Relaxed point defects in LiNaCdTe2 (Cmc21)

Each is one defect in a periodic cell, named by the atoms that it adds and removes. Nearby atoms may have rearranged, and its site needn't be the most stable one. Unless it was free, the lattice is the bulk crystal's, which may come from another functional.

One interstitial H atom (Cd8HLi8Na8Te16, net moment 1 μB), relaxed in r2SCAN+rVV10 with the lattice free:
41
Lattice="4.4949 -0.1147 -6.8688 -0.001 0.0364 -13.7383 -0.5393 17.9395 -0.0458" pbc="T T T"
Te 3.91 9.984 -18.71
Na 4.318 3.366 -18.498
Te 3.975 14.676 -18.534
Li 2.474 8.185 -16.874
Cd 3.881 10.838 -16.017
Cd 2.192 1.657 -15.908
Te 1.924 16.816 -15.303
H 3.284 9.219 -15.213
Na 2.251 5.432 -15.056
Te 1.678 12.361 -15.121
Li 1.778 9.818 -13.825
Li 4.236 0.643 -13.613
Cd -0.102 7.325 -12.494
Cd 1.756 16.19 -12.543
Te 3.882 9.944 -11.882
Te 1.994 1.048 -11.804
Na 4.332 3.365 -11.67
Te 2.096 5.736 -11.652
Na 1.689 12.397 -11.722
Te 3.967 14.664 -11.686
Li 2.327 8.14 -10.203
Li -0.305 17.208 -10.217
Cd 4.049 10.565 -9.106
Cd 2.167 1.656 -9.04
Te 1.925 16.808 -8.405
Te 0.242 7.618 -8.345
Na 3.997 14.428 -8.288
Te -0.033 3.19 -8.18
Na 2.398 5.33 -8.207
Te 1.786 12.062 -8.245
Na -0.374 14.534 -8.249
Li 4.24 0.622 -6.725
Li 1.672 9.675 -6.745
Cd 1.771 16.19 -5.624
Cd -0.073 7.259 -5.535
Te 1.989 1.044 -4.94
Na 1.669 12.395 -4.868
Te 2.145 5.734 -4.704
Li -0.331 17.214 -3.366
Te 0.091 7.905 -1.532
Te -0.022 3.142 -1.313
